Relaxed surfaces of La9O8C48 (P-3m1)

Miller indices refer to the conventional cell with roughly a = 8.6 Å, c = 11.7 Å. A slab's termination, or an adsorbate's site, needn't be the most stable one. Unless it was free, the lattice is the bulk crystal's, which may come from another functional.

A (0001) slab (48 C, 9 La and 8 O atoms, net moment 3.7 μB), relaxed in r2SCAN+rVV10:
65
Lattice="8.5505 0 0 4.2753 7.4067 0 0 0 23.8885" pbc="T T F"
C 7.838 3.731 7.822
C 9.263 3.731 7.822
C 5.7 4.968 7.843
C 7.124 4.968 7.817
C 9.977 4.968 7.817
C 11.401 4.968 7.843
C 7.836 6.203 7.824
C 9.265 6.203 7.824
C 1.425 0.03 7.87
C 2.849 0.029 7.864
C 5.701 0.029 7.864
C 7.126 0.03 7.87
C 3.563 1.266 7.884
C 4.988 1.266 7.884
C 7.837 1.263 7.87
C 9.264 1.263 7.87
C 2.852 2.497 7.88
C 5.699 2.497 7.88
C 7.126 2.497 7.859
C 9.975 2.497 7.859
C 3.564 3.731 7.87
C 4.986 3.731 7.87
C 4.988 6.201 7.856
C 12.113 6.201 7.856
La 8.551 2.661 10.386
La 6.527 6.056 10.403
La 10.574 6.056 10.403
La 4.275 2.504 10.498
O 8.551 5.004 11.021
O 2.162 1.185 11.064
O 6.389 1.185 11.064
O 4.275 4.986 11.076
La 8.551 0.007 11.944
O 8.551 2.435 12.812
O 6.437 6.236 12.824
O 10.664 6.236 12.824
O 4.275 2.417 12.867
La 8.551 4.917 13.391
La 2.252 1.365 13.485
La 6.299 1.365 13.485
La 4.275 4.76 13.502
C 0.712 1.219 16.033
C 7.838 1.219 16.033
C 1.424 2.453 16.046
C 7.126 2.453 16.046
C 7.839 3.689 16.018
C 9.262 3.689 16.018
C 2.851 4.924 16.029
C 5.7 4.924 16.029
C 7.127 4.923 16.008
C 9.974 4.923 16.008
C 3.562 6.157 16.019
C 4.989 6.157 16.019
C 7.838 6.155 16.005
C 9.263 6.155 16.005
C 5.7 7.391 16.019
C 7.124 7.392 16.024
C 9.977 7.392 16.024
C 11.401 7.391 16.019
C 3.561 1.218 16.065
C 4.989 1.218 16.065
C 2.849 2.453 16.072
C 5.702 2.453 16.072
C 3.562 3.69 16.067
C 4.988 3.69 16.067

A (10-12) slab (144 C, 27 La and 24 O atoms, net moment 5.4 μB), relaxed in r2SCAN+rVV10 with the first 67 atoms held:
195
Lattice="8.5505 0 0 0 18.6515 0 0 0 29.0617" pbc="T T F"
La 0 11.479 12.125
La 4.275 11.418 12.313
C 3.562 6.828 12.447
C 4.989 6.828 12.447
C 0.712 6.847 12.475
C 7.838 6.847 12.475
C 0.714 1.034 13.002
C 3.563 1.015 12.974
C 4.988 1.015 12.974
C 7.837 1.034 13.002
La 0 15.095 13.136
C 2.849 5.843 13.193
C 5.702 5.843 13.193
C 1.424 5.861 13.215
C 7.126 5.861 13.215
La 4.275 15.034 13.323
O 2.167 10.707 13.555
O 6.384 10.707 13.555
C 1.427 0.031 13.719
C 2.85 0.027 13.715
C 5.701 0.027 13.715
C 7.124 0.031 13.719
C 3.562 4.862 13.945
C 4.988 4.862 13.945
C 0.711 4.894 13.987
C 7.839 4.894 13.987
O 0 12.775 14.19
O 4.275 12.793 14.249
C 0.712 17.684 14.45
C 7.839 17.684 14.45
C 3.563 17.694 14.461
C 4.988 17.694 14.461
La 2.25 8.297 14.568
La 6.301 8.297 14.568
C 1.424 3.919 14.742
C 2.851 3.905 14.725
C 5.699 3.905 14.725
C 7.127 3.919 14.742
La 0 10.312 14.971
C 1.424 16.706 15.2
C 2.851 16.72 15.217
C 5.699 16.72 15.217
C 7.127 16.706 15.2
La 2.25 12.328 15.374
La 6.301 12.328 15.374
C 0.712 2.941 15.492
C 3.563 2.931 15.481
C 4.988 2.931 15.481
C 7.839 2.941 15.492
O 4.275 7.832 15.693
O 0 7.85 15.752
C 0.711 15.731 15.955
C 7.839 15.731 15.955
C 3.562 15.763 15.997
C 4.988 15.763 15.997
C 1.427 1.943 16.223
C 2.85 1.947 16.227
C 5.701 1.947 16.227
C 7.124 1.943 16.223
O 2.167 9.918 16.387
O 6.384 9.918 16.387
La 4.275 5.591 16.619
C 1.424 14.764 16.727
C 2.849 14.781 16.749
C 5.702 14.781 16.749
C 7.126 14.764 16.727
La 0 5.53 16.806
La 0 15.462 7.933
La 4.275 15.564 8.08
C 0.627 6.618 8.262
C 3.648 6.617 8.259
C 4.902 6.617 8.259
C 7.923 6.618 8.262
C 0.688 13.09 8.418
C 3.589 13.097 8.408
C 4.961 13.097 8.408
C 7.863 13.09 8.418
C 1.424 11.914 8.819
C 2.855 11.916 8.815
C 5.696 11.916 8.815
C 7.127 11.914 8.819
C 1.438 5.734 8.981
C 2.838 5.732 8.978
C 5.713 5.732 8.978
C 7.113 5.734 8.981
O 2.024 16.101 9.035
O 6.526 16.101 9.035
La 0 1.831 9.107
La 4.275 1.835 9.068
C 0.713 10.817 9.434
C 7.837 10.817 9.434
C 3.563 10.834 9.456
C 4.988 10.834 9.456
C 0.712 4.799 9.79
C 3.563 4.792 9.781
C 4.988 4.792 9.781
C 7.838 4.799 9.79
O 4.275 18.419 9.818
O 0 18.467 9.976
C 1.422 9.801 10.17
C 2.853 9.81 10.18
C 5.697 9.81 10.18
C 7.128 9.801 10.17
La 2.202 14.104 10.382
La 6.348 14.104 10.382
C 1.427 3.869 10.611
C 2.848 3.862 10.602
C 5.703 3.862 10.602
C 7.123 3.869 10.611
La 2.153 17.797 10.821
La 6.397 17.797 10.821
C 0.713 8.811 10.925
C 3.563 8.817 10.927
C 4.988 8.817 10.927
C 7.838 8.811 10.925
C 3.563 2.943 11.429
C 4.987 2.943 11.429
O 0 13.674 11.358
C 0.712 2.962 11.451
C 7.838 2.962 11.451
O 4.275 13.557 11.532
C 1.425 7.829 11.7
C 2.849 7.825 11.694
C 5.702 7.825 11.694
C 7.126 7.829 11.7
O 2.1 15.826 12.065
O 6.45 15.826 12.065
C 1.425 1.977 12.208
C 2.849 1.965 12.192
C 5.701 1.965 12.192
C 7.126 1.977 12.208
C 0.714 0.964 16.967
C 3.563 0.968 16.984
C 4.987 0.968 16.984
C 7.837 0.964 16.967
C 0.709 13.841 17.531
C 7.841 13.841 17.531
C 3.565 13.858 17.551
C 4.986 13.858 17.551
C 1.429 0.018 17.762
C 2.855 0.023 17.773
C 5.696 0.023 17.773
C 7.121 0.018 17.762
O 2.153 4.914 17.779
O 6.397 4.914 17.779
La 4.275 9.221 17.766
La 0 9.057 18.091
O 4.275 6.973 18.398
C 1.424 12.938 18.36
C 2.847 12.941 18.358
C 5.703 12.941 18.358
C 7.126 12.938 18.36
C 0.713 17.706 18.535
C 7.837 17.706 18.535
O 0 6.798 18.595
C 3.571 17.746 18.584
C 4.98 17.746 18.584
La 2.16 2.808 18.927
La 6.39 2.808 18.927
C 0.712 12.029 19.179
C 3.564 12.015 19.157
C 4.987 12.015 19.157
C 7.839 12.029 19.179
C 1.434 16.81 19.394
C 2.854 16.833 19.414
C 5.696 16.833 19.414
C 7.117 16.81 19.394
O 4.275 2.349 19.757
La 2.194 6.457 19.777
La 6.357 6.457 19.777
O 0 2.084 19.878
C 2.851 11.039 19.899
C 5.699 11.039 19.899
C 1.424 11.053 19.929
C 7.127 11.053 19.929
C 0.705 15.924 20.259
C 3.577 15.93 20.258
C 4.974 15.93 20.258
C 7.846 15.924 20.259
C 3.565 9.921 20.427
C 4.986 9.921 20.427
C 1.443 8.723 20.502
C 2.819 8.713 20.479
C 5.731 8.713 20.479
C 7.108 8.723 20.502
C 0.715 9.954 20.504
C 7.836 9.954 20.504
O 2.555 4.312 20.765
O 5.995 4.312 20.765
La 0 0.225 20.876
C 2.763 15.102 21.04
C 5.788 15.102 21.04
C 1.506 15.104 21.069
C 7.045 15.104 21.069
La 4.275 3.355 21.714

A (02-21) slab (192 C, 36 La and 32 O atoms, net moment 8.1 μB), relaxed in r2SCAN+rVV10 with the first 93 atoms held:
260
Lattice="8.5505 0 0 -4.2753 23.8015 0 0 0 28.9939" pbc="T T F"
O 2.109 8.878 12.291
O 6.442 8.878 12.291
O 0 20.798 12.39
O 4.275 20.859 12.392
C 3.563 0.42 12.525
C 4.988 0.42 12.525
C 0.714 0.453 12.517
C 7.837 0.453 12.517
C -1.424 12.296 12.534
C 1.424 12.296 12.534
C 2.851 12.317 12.526
C 5.699 12.317 12.526
C 1.427 3.793 12.723
C 2.85 3.798 12.72
C 5.701 3.798 12.72
C 7.124 3.793 12.723
C -0.713 15.656 12.736
C 0.713 15.656 12.736
C 3.564 15.707 12.719
C 4.987 15.707 12.719
La 0 18.421 12.931
La 4.275 18.578 13.05
La 2.026 6.626 13.221
La 6.525 6.626 13.221
La -2.25 21.767 13.202
La 2.25 21.767 13.202
La 0 9.816 13.372
La 4.275 9.973 13.492
C 1.427 0.799 13.7
C 2.85 0.794 13.703
C 5.701 0.794 13.703
C 7.124 0.799 13.7
C -0.711 12.687 13.704
C 0.711 12.687 13.704
C 3.562 12.737 13.687
C 4.988 12.737 13.687
C -0.714 4.139 13.906
C 0.714 4.139 13.906
C 3.563 4.172 13.897
C 4.988 4.172 13.897
C -2.851 16.097 13.889
C -1.424 16.076 13.897
C 1.424 16.076 13.897
C 2.851 16.097 13.889
O 0 7.535 14.031
O 4.275 7.596 14.033
O -2.167 19.515 14.132
O 2.167 19.515 14.132
C 0.712 1.159 14.883
C 3.563 1.172 14.878
C 4.988 1.172 14.878
C 7.839 1.159 14.883
C -1.424 13.097 14.871
C 1.424 13.097 14.871
C 2.849 13.122 14.862
C 5.702 13.122 14.862
La 0 20.721 14.972
C 1.427 4.518 15.082
C 2.851 4.544 15.073
C 5.699 4.544 15.073
C 7.124 4.518 15.082
C -0.713 16.469 15.066
C 0.713 16.469 15.066
C 3.563 16.482 15.06
C 4.987 16.482 15.06
O -2.167 21.927 15.812
O 2.167 21.927 15.812
O 0 10.045 15.911
O 4.275 10.106 15.913
C 2.851 1.565 16.047
C 5.699 1.565 16.047
C -0.712 13.469 16.046
C 0.712 13.469 16.046
C 3.562 13.502 16.037
C 4.989 13.502 16.037
C 1.424 1.543 16.054
C 7.127 1.543 16.054
C 3.564 4.954 16.24
C 4.987 4.954 16.24
C -2.849 16.842 16.243
C -1.425 16.847 16.241
C 1.425 16.847 16.241
C 2.849 16.842 16.243
C -0.713 4.903 16.257
C 0.713 4.903 16.257
La 0 7.668 16.452
La 4.275 7.825 16.571
La 2.25 11.015 16.723
La 6.301 11.015 16.723
La -2.25 19.675 16.741
La 2.25 19.675 16.741
La 4.275 22.865 16.893
La 0 23.022 17.013
La 5.124 4.472 6.361
La 4.668 20.41 6.814
C 7.036 3.448 7.866
C -1.504 10.774 7.911
C 1.5 10.794 7.905
C 2.775 10.783 7.907
C 5.769 10.763 7.908
C 3.619 22.38 7.929
C -3.556 22.481 7.932
C -0.651 22.6 7.937
C 5.707 3.105 7.983
C 2.948 3.813 8.035
C -0.633 15.384 7.987
C 0.63 15.416 7.984
C 3.609 15.818 8.045
C 0.63 22.456 7.993
C 1.572 3.974 8.088
C 4.952 15.818 8.052
O 3.316 19.374 8.248
O -2.353 19.769 8.719
C 7.853 3.188 9.031
C -0.707 11.219 8.984
C 0.701 11.231 8.98
C 3.571 11.22 8.985
C 4.979 11.213 8.987
C 1.45 22.991 9.013
C 2.872 22.993 8.99
C -2.853 23.136 8.978
C -1.435 23.161 8.966
C 3.563 3.068 9.131
C 0.756 3.274 9.056
C -1.463 15.053 9.084
C 1.461 15.095 9.085
C 2.873 15.136 9.079
C 5.676 15.106 9.077
C 4.984 2.899 9.174
La 2.324 17.729 9.378
O -0.032 7.972 9.483
La -2.232 17.647 9.549
O 4.219 7.886 9.613
La -0.013 5.74 9.72
La 4.223 5.652 9.937
La -0.298 20.701 9.948
La 2.114 8.725 9.967
La 6.358 8.688 9.952
La 4.331 20.703 10.038
C -0.703 23.547 10.141
C 3.566 23.521 10.134
C -3.565 23.569 10.134
C -1.428 11.598 10.161
C 1.426 11.612 10.156
C 2.846 11.612 10.157
C 5.702 11.6 10.16
C 0.718 23.493 10.152
C 7.15 3.147 10.312
C 1.421 3.195 10.329
C -0.714 15.084 10.327
C 0.714 15.1 10.326
C 3.56 15.106 10.338
C 4.987 15.087 10.339
C 2.852 3.112 10.362
C 5.713 3.065 10.374
O -0.035 18.437 10.402
O 4.3 18.351 10.748
O 2.036 6.374 10.82
O 6.412 6.365 10.844
C 1.426 0.119 11.327
C 2.851 0.087 11.332
C 5.704 0.064 11.342
C 7.126 0.085 11.328
C 3.564 11.952 11.349
C -0.711 11.937 11.356
C 0.709 11.94 11.355
C 4.985 11.951 11.351
C 0.712 3.464 11.533
C 7.84 3.455 11.524
C -1.423 15.345 11.538
C 1.422 15.356 11.537
C 2.848 15.368 11.535
C 5.701 15.351 11.537
C 3.566 3.374 11.563
C 4.996 3.383 11.565
O 6.416 8.556 16.839
C 0.71 1.941 17.223
C 7.84 1.944 17.222
C 3.564 1.98 17.212
C 4.987 1.982 17.211
C -1.424 13.793 17.242
C 1.423 13.839 17.231
C 2.847 13.839 17.229
C 5.703 13.794 17.237
O 2.129 8.584 17.329
C 1.427 5.278 17.436
C 2.854 5.302 17.421
C 5.703 5.327 17.418
C 7.125 5.297 17.421
C -0.709 17.185 17.424
C 0.709 17.188 17.424
C 3.564 17.169 17.43
C 4.986 17.166 17.431
O -0.034 20.618 17.581
O 4.289 20.573 17.657
C 1.424 2.331 18.407
C 2.85 2.344 18.404
C 7.128 2.346 18.401
C 5.7 2.355 18.398
C 0.716 14.105 18.438
C -0.711 14.041 18.455
C 3.563 14.006 18.45
C 4.988 13.962 18.453
C -0.714 5.704 18.59
C 0.721 5.686 18.609
C 3.567 5.744 18.573
C 4.998 5.781 18.576
C -2.849 17.524 18.614
C -1.426 17.537 18.608
C 1.426 17.545 18.606
C 2.848 17.531 18.613
O 1.861 11.086 18.945
O 4.388 23.156 19.232
O -0.128 23.189 19.317
C 0.709 2.629 19.612
C 3.565 2.643 19.608
C 4.985 2.629 19.609
C 7.841 2.612 19.613
C 7.129 6.228 19.7
C 2.863 6.251 19.699
C 5.707 6.321 19.697
C 5.689 14.043 19.697
C -1.438 14.123 19.689
C 2.859 14.077 19.687
C 1.445 14.297 19.664
C 1.433 6.174 19.757
La 1.862 8.897 19.758
C -0.708 17.999 19.762
C 0.709 18.005 19.76
C 3.564 17.989 19.768
C 4.984 17.985 19.768
La 6.428 0.079 20.005
La -0.021 20.812 20.164
La 4.285 20.807 20.225
La 2.111 0.12 20.276
O 2.134 21.738 20.609
C 3.595 7.014 20.657
C 4.982 7.034 20.709
C 5.759 2.646 20.796
C 7.066 2.626 20.802
C 1.484 2.74 20.795
C 2.793 2.745 20.793
C -0.678 6.79 20.76
C 0.696 6.806 20.819
C 3.582 13.582 20.846
C -0.627 14.131 20.847
C -2.797 18.612 20.785
C -1.478 18.618 20.781
C 1.477 18.628 20.778
C 2.797 18.62 20.784
O -2.149 21.744 20.767
C 4.948 13.719 20.857
C 0.671 14.321 20.866
La 5.24 11.373 21.139
La 1.469 11.951 21.06
O 0.128 10.011 21.185
O 3.199 10.146 21.46
La -0.857 8.468 22.35
La 3.949 8.357 22.615
O 5.741 9.739 22.717

A (10-12) slab (144 C, 27 La and 24 O atoms, net moment 6.2 μB), relaxed in r2SCAN+rVV10 with the first 70 atoms held:
195
Lattice="8.5505 0 0 0 18.6515 0 0 0 28.9855" pbc="T T F"
La 0 17.306 12.179
C 0.714 12.716 12.313
C 3.563 12.735 12.341
C 4.988 12.735 12.341
C 7.837 12.716 12.313
C 0.712 6.903 12.84
C 7.838 6.903 12.84
C 3.562 6.922 12.868
C 4.989 6.922 12.868
La 4.275 2.332 13.002
C 1.427 11.732 13.059
C 2.851 11.749 13.081
C 5.699 11.749 13.081
C 7.124 11.732 13.059
La 0 2.271 13.189
O 2.109 16.595 13.421
O 6.442 16.595 13.421
C 1.425 5.915 13.581
C 2.849 5.919 13.585
C 5.702 5.919 13.585
C 7.125 5.915 13.581
C 0.713 10.75 13.811
C 7.838 10.75 13.811
C 3.564 10.783 13.853
C 4.987 10.783 13.853
O 0 0.03 14.115
O 4.275 0.012 14.056
C 0.713 4.931 14.327
C 3.563 4.921 14.316
C 4.987 4.921 14.316
C 7.838 4.931 14.327
La 2.026 14.185 14.434
La 6.525 14.185 14.434
C 1.424 9.793 14.591
C 2.851 9.807 14.608
C 5.699 9.807 14.608
C 7.126 9.793 14.591
La 4.275 16.201 14.837
C 2.851 3.943 15.066
C 5.699 3.943 15.066
C 1.424 3.957 15.083
C 7.126 3.957 15.083
La 2.026 18.217 15.24
La 6.525 18.217 15.24
C 0.713 8.819 15.347
C 7.838 8.819 15.347
C 3.563 8.829 15.358
C 4.987 8.829 15.358
O 0 13.72 15.559
O 4.275 13.738 15.618
C 3.564 2.967 15.821
C 4.987 2.967 15.821
C 0.713 3 15.863
C 7.838 3 15.863
C 1.425 7.835 16.093
C 2.849 7.831 16.089
C 5.702 7.831 16.089
C 7.125 7.835 16.093
O 2.109 15.806 16.253
O 6.442 15.806 16.253
La 0 11.479 16.485
C 1.427 2.018 16.615
C 2.851 2.001 16.593
C 5.699 2.001 16.593
C 7.124 2.018 16.615
La 4.275 11.418 16.672
C 0.712 6.847 16.834
C 3.562 6.828 16.806
C 4.989 6.828 16.806
C 7.838 6.847 16.834
La 0 2.658 7.626
C 3.618 0.176 8.204
C 4.932 0.176 8.204
C 0.688 0.275 8.232
C 7.863 0.275 8.232
C 0.628 12.535 8.163
C 3.648 12.524 8.153
C 4.903 12.524 8.153
C 7.922 12.535 8.163
C 2.838 17.721 8.646
C 5.712 17.721 8.646
C 1.415 17.758 8.676
C 7.136 17.758 8.676
La 0 7.912 8.893
C 2.838 11.65 8.885
C 5.713 11.65 8.885
C 1.438 11.656 8.891
C 7.113 11.656 8.891
La 4.275 7.742 8.998
O 1.57 3.376 9.079
O 6.98 3.376 9.079
C 0.711 16.692 9.336
C 3.562 16.652 9.289
C 4.988 16.652 9.289
C 7.84 16.692 9.336
C 0.713 10.732 9.714
C 3.563 10.718 9.698
C 4.987 10.718 9.698
C 7.838 10.732 9.714
O 0 6.001 9.842
O 4.275 5.763 9.871
C 2.851 15.661 10.043
C 5.7 15.661 10.043
La 2.138 1.406 10.131
La 6.412 1.406 10.131
C 1.422 15.678 10.058
C 7.128 15.678 10.058
C 1.429 9.797 10.529
C 2.848 9.791 10.522
C 5.703 9.791 10.522
C 7.122 9.797 10.529
La 2.064 5.05 10.623
La 6.487 5.05 10.623
C 0.711 14.694 10.808
C 3.563 14.682 10.799
C 4.988 14.682 10.799
C 7.84 14.694 10.808
O 4.275 0.886 11.206
O 0 0.837 11.336
C 0.711 8.867 11.344
C 7.839 8.867 11.344
C 3.563 8.872 11.351
C 4.987 8.872 11.351
C 1.427 13.708 11.568
C 2.85 13.712 11.573
C 5.701 13.712 11.573
C 7.124 13.708 11.568
O 2.218 3.07 11.897
O 6.332 3.07 11.897
La 4.275 17.352 12
C 1.427 7.875 12.088
C 2.849 7.881 12.095
C 5.702 7.881 12.095
C 7.124 7.875 12.088
C 0.71 1.099 17.422
C 3.566 1.083 17.402
C 4.984 1.083 17.402
C 7.84 1.099 17.422
C 1.425 5.878 17.593
C 2.848 5.877 17.582
C 5.702 5.877 17.582
C 7.126 5.878 17.593
La 0 15.11 17.631
O 2.134 10.759 17.668
O 6.416 10.759 17.668
La 4.275 14.956 17.948
C 1.428 0.186 18.233
C 2.851 0.184 18.236
C 5.699 0.184 18.236
C 7.123 0.186 18.233
O 0 12.859 18.251
C 0.711 4.941 18.401
C 7.839 4.941 18.401
C 3.565 4.981 18.427
C 4.985 4.981 18.427
O 4.275 12.702 18.444
La 2.145 8.645 18.925
La 6.405 8.645 18.925
C 0.712 17.91 19.03
C 7.838 17.91 19.03
C 3.563 17.926 19.054
C 4.987 17.926 19.054
C 1.43 4.116 19.32
C 7.12 4.116 19.32
C 2.851 4.185 19.368
C 5.7 4.185 19.368
La 2.088 12.35 19.61
La 6.462 12.35 19.61
O 4.275 8.019 19.718
C 1.424 16.932 19.769
C 2.851 16.947 19.8
C 5.699 16.947 19.8
C 7.127 16.932 19.769
O 0 8.03 19.944
C 1.456 14.603 20.332
C 7.095 14.603 20.332
C 0.711 15.812 20.291
C 7.84 15.812 20.291
C 0.712 3.482 20.412
C 7.838 3.482 20.412
C 2.832 14.614 20.357
C 5.718 14.614 20.357
C 3.561 15.844 20.369
C 4.99 15.844 20.369
C 3.568 3.687 20.53
C 4.983 3.687 20.53
O 1.709 10.241 20.622
O 6.841 10.241 20.622
La 4.275 6.124 21.122
La 0 5.789 21.207
C 1.44 3.634 21.637
C 7.111 3.634 21.637
C 2.746 3.809 21.701
C 5.804 3.809 21.701
La 0 9.473 21.744

A (10-10) slab (192 C, 36 La and 32 O atoms, net moment 4.7 μB), relaxed in r2SCAN+rVV10 with the first 106 atoms held:
260
Lattice="11.3145 0 0 0 17.101 0 0 0 30.4534" pbc="T T F"
La 7.193 2.026 12.514
La 7.193 6.525 12.514
La 7.193 10.576 12.514
La 7.193 15.075 12.514
C 1.592 0.712 12.635
C 9.77 0.714 12.637
C 1.577 3.563 12.637
C 9.736 3.563 12.635
C 1.577 4.988 12.637
C 9.736 4.988 12.635
C 1.592 7.839 12.635
C 9.77 7.837 12.637
C 1.592 9.262 12.635
C 9.77 9.264 12.637
C 1.577 12.113 12.637
C 9.736 12.113 12.635
C 1.577 13.538 12.637
C 9.736 13.538 12.635
C 1.592 16.389 12.635
C 9.77 16.387 12.637
O 4.763 2.109 12.697
O 4.763 6.442 12.697
O 4.763 10.659 12.697
O 4.763 14.992 12.697
C 1.566 1.427 13.872
C 9.73 1.427 13.869
C 1.571 2.85 13.871
C 9.725 2.85 13.87
La 5.648 4.275 13.871
C 1.571 5.701 13.871
C 9.725 5.701 13.87
C 1.566 7.124 13.872
C 9.73 7.124 13.869
C 1.566 9.977 13.872
C 9.73 9.977 13.869
C 1.571 11.4 13.871
C 9.725 11.4 13.87
La 5.648 12.826 13.871
C 1.571 14.251 13.871
C 9.725 14.251 13.87
C 1.566 15.674 13.872
C 9.73 15.674 13.869
O 6.533 2.109 15.044
O 6.533 6.442 15.044
O 6.533 10.659 15.044
O 6.533 14.992 15.044
C 1.526 0.714 15.105
C 9.704 0.712 15.106
C 1.56 3.563 15.106
C 9.719 3.563 15.104
C 1.56 4.988 15.106
C 9.719 4.988 15.104
C 1.526 7.837 15.105
C 9.704 7.839 15.106
C 1.526 9.264 15.105
C 9.704 9.262 15.106
C 1.56 12.113 15.106
C 9.719 12.113 15.104
C 1.56 13.538 15.106
C 9.719 13.538 15.104
C 1.526 16.387 15.105
C 9.704 16.389 15.106
La 4.103 2.026 15.227
La 4.103 6.525 15.227
La 4.103 10.576 15.227
La 4.103 15.075 15.227
O 4.714 0 16.28
C 1.521 1.427 16.34
C 9.705 1.424 16.338
C 1.548 2.851 16.339
C 9.728 2.851 16.338
O 4.772 4.275 16.301
C 1.548 5.699 16.339
C 9.728 5.699 16.338
C 1.521 7.124 16.34
C 9.705 7.127 16.338
O 4.714 8.551 16.28
C 1.521 9.977 16.34
C 9.705 9.974 16.338
C 1.548 11.402 16.339
C 9.728 11.402 16.338
O 4.772 12.826 16.301
C 1.548 14.25 16.339
C 9.728 14.25 16.338
C 1.521 15.674 16.34
C 9.705 15.677 16.338
La 7.087 0 16.364
La 7.087 8.551 16.364
La 7.199 4.275 16.526
La 7.199 12.826 16.526
C 1.521 0.713 17.576
C 9.712 0.711 17.572
C 1.574 3.564 17.576
C 9.766 3.562 17.572
C 1.574 4.987 17.576
C 9.766 4.988 17.572
C 1.521 7.838 17.576
C 9.712 7.839 17.572
C 1.521 9.263 17.576
C 9.712 9.262 17.572
C 1.574 12.114 17.576
C 9.766 12.113 17.572
C 1.574 13.537 17.576
C 9.766 13.539 17.572
C 1.521 16.388 17.576
C 9.712 16.39 17.572
La 3.855 6.494 7.754
La 3.855 15.045 7.754
C 9.019 1.542 9.034
C 9.328 2.869 9.009
O 5.009 4.917 8.951
C 1.967 5.722 8.997
C 1.958 7.094 8.997
C 9.019 10.093 9.034
C 9.328 11.419 9.009
O 5.009 13.468 8.951
C 1.967 14.272 8.997
C 1.958 15.645 8.997
C 1.855 1.519 9.068
C 1.833 2.763 9.066
La 7.198 4.037 9.106
C 9.033 5.697 9.075
C 8.973 7.067 9.068
La 7.046 8.506 9.08
C 1.855 10.07 9.068
C 1.833 11.314 9.066
La 7.198 12.588 9.106
C 9.033 14.247 9.075
C 8.973 15.617 9.068
La 7.046 17.057 9.08
O 4.808 7.973 9.222
O 4.808 16.524 9.222
C 1.646 0.675 10.17
C 9.504 0.722 10.152
C 1.588 3.601 10.167
C 9.735 3.574 10.163
C 1.573 5.004 10.159
C 9.629 4.992 10.172
C 1.621 7.824 10.164
C 9.515 7.842 10.158
C 1.646 9.225 10.17
C 9.504 9.273 10.152
C 9.735 12.125 10.163
C 1.588 12.152 10.167
C 9.629 13.543 10.172
C 1.573 13.554 10.159
C 1.621 16.375 10.164
C 9.515 16.392 10.158
La 4.112 4.391 10.992
La 4.112 12.941 10.992
C 1.594 1.428 11.403
C 9.746 1.425 11.39
C 1.582 2.848 11.402
C 9.771 2.85 11.403
C 1.546 5.703 11.403
C 9.747 5.709 11.405
C 1.564 7.123 11.406
C 9.736 7.133 11.396
La 4.179 8.516 11.413
C 1.594 9.979 11.403
C 9.746 9.975 11.39
C 1.582 11.398 11.402
C 9.771 11.401 11.403
C 1.546 14.254 11.403
C 9.747 14.259 11.405
C 1.564 15.674 11.406
C 9.736 15.684 11.396
La 4.179 17.066 11.413
O 6.546 4.262 11.461
O 6.58 8.542 11.475
O 6.546 12.813 11.461
O 6.58 17.093 11.475
O 5.114 6.387 18.301
O 5.114 14.938 18.301
O 6.642 0.369 18.478
O 6.642 8.92 18.478
O 6.698 3.968 18.658
O 6.698 12.519 18.658
C 1.55 1.43 18.809
C 9.73 1.423 18.813
C 9.75 2.846 18.812
C 1.566 2.854 18.808
La 4.247 4.3 18.774
C 1.575 5.704 18.811
C 9.714 5.703 18.807
C 1.564 7.127 18.805
C 9.686 7.126 18.807
C 1.55 9.981 18.809
C 9.73 9.973 18.813
C 1.566 11.405 18.808
C 9.75 11.397 18.812
La 4.247 12.851 18.774
C 1.575 14.255 18.811
C 9.714 14.254 18.807
C 1.564 15.677 18.805
C 9.686 15.677 18.807
La 4.31 8.47 18.936
La 4.31 17.02 18.936
O 4.71 2.168 19.916
O 4.71 10.719 19.916
C 1.647 0.721 20.043
La 7.038 2.059 19.966
C 1.623 3.567 20.042
C 9.634 3.565 20.038
C 9.61 4.988 20.033
La 6.859 6.197 19.983
C 1.666 7.84 20.033
C 9.596 7.835 20.048
C 1.647 9.271 20.043
La 7.038 10.61 19.966
C 1.623 12.117 20.042
C 9.634 12.115 20.038
C 9.61 13.538 20.033
La 6.859 14.747 19.983
C 1.666 16.391 20.033
C 9.596 16.385 20.048
C 9.644 0.712 20.056
C 1.655 5.001 20.058
C 9.644 9.263 20.056
C 1.655 13.552 20.058
O 5.454 7.806 20.88
O 5.454 16.356 20.88
O 5.109 4.896 20.982
O 5.109 13.447 20.982
C 9.247 2.88 21.24
C 9.209 5.668 21.231
C 1.975 7.147 21.246
C 9.271 7.08 21.241
C 9.247 11.431 21.24
C 9.209 14.219 21.231
C 9.271 15.631 21.241
C 1.975 15.698 21.246
C 1.939 1.43 21.252
C 9.356 1.471 21.265
C 1.808 2.86 21.266
C 1.965 5.707 21.267
C 1.939 9.98 21.252
C 9.356 10.022 21.265
C 1.808 11.411 21.266
C 1.965 14.258 21.267
C 8.259 3.589 22.033
C 8.274 4.94 22.048
C 8.259 12.14 22.033
C 8.274 13.49 22.048
La 4.418 2.757 22.221
La 4.418 11.307 22.221
C 8.801 0.631 22.258
C 2.679 0.726 22.275
C 2.573 7.898 22.297
C 8.768 7.927 22.255
C 8.801 9.182 22.258
C 2.679 9.276 22.275
C 2.573 16.449 22.297
C 8.768 16.477 22.255
C 2.282 3.594 22.392
C 2.524 4.947 22.369
C 2.282 12.145 22.392
C 2.524 13.498 22.369
La 4.587 6.608 22.596
La 4.587 15.158 22.596
